Relaxed structures from a DFT study of the etch step HF(g) → F (on 1 Ag) + H (on 3 Ag) (HF breaking its H-F bond) on bare Ag(111)

They can include metastable forms and reference structures, such as a clean host or a free molecule. Learned potentials proposed many of the starting structures, and made any amorphous part.

A slab (Ag64FH), relaxed in r2SCAN+rVV10 with the first 32 atoms held:
66
Lattice="11.5303 0 0 -5.7651 9.9855 0 0 0 22.5" pbc="T T F"
Ag 0 1.664 6
Ag 2.883 1.664 6
Ag 5.765 1.664 6
Ag 8.648 1.664 6
Ag -1.441 4.161 6
Ag 1.441 4.161 6
Ag 4.324 4.161 6
Ag 7.206 4.161 6
Ag -2.883 6.657 6
Ag 0 6.657 6
Ag 2.883 6.657 6
Ag 5.765 6.657 6
Ag -4.324 9.153 6
Ag -1.441 9.153 6
Ag 1.441 9.153 6
Ag 4.324 9.153 6
Ag 1.441 0.832 8.354
Ag 4.324 0.832 8.354
Ag 7.206 0.832 8.354
Ag 10.089 0.832 8.354
Ag 0 3.329 8.354
Ag 2.883 3.329 8.354
Ag 5.765 3.329 8.354
Ag 8.648 3.329 8.354
Ag -1.441 5.825 8.354
Ag 1.441 5.825 8.354
Ag 4.324 5.825 8.354
Ag 7.206 5.825 8.354
Ag -2.883 8.321 8.354
Ag 0 8.321 8.354
Ag 2.883 8.321 8.354
Ag 5.765 8.321 8.354
Ag 2.876 0.004 10.691
Ag 5.759 0.003 10.695
Ag 8.64 0.002 10.698
Ag 11.524 0.004 10.692
Ag 1.435 2.5 10.693
Ag 4.317 2.499 10.693
Ag 7.199 2.5 10.695
Ag 10.082 2.5 10.692
Ag -0.006 4.994 10.691
Ag 2.876 4.996 10.693
Ag 5.759 4.997 10.693
Ag 8.641 4.998 10.696
Ag -1.45 7.492 10.687
Ag 1.435 7.493 10.695
Ag 4.318 7.493 10.694
Ag 7.201 7.492 10.695
Ag -0.006 1.669 13.036
Ag 2.875 1.666 13.036
Ag 5.755 1.669 13.037
Ag 8.642 1.671 13.037
Ag -1.448 4.164 13.04
Ag 1.434 4.165 13.037
Ag 4.317 4.164 13.038
Ag 7.2 4.165 13.039
Ag -2.887 6.662 13.046
Ag -0.014 6.659 13.031
Ag 2.876 6.659 13.036
Ag 5.76 6.66 13.036
Ag -4.331 9.157 13.038
Ag -1.454 9.151 13.032
Ag 1.439 9.16 13.044
Ag 4.321 9.157 13.035
H 0.049 8.301 15.238
F 0.639 8.728 15.823
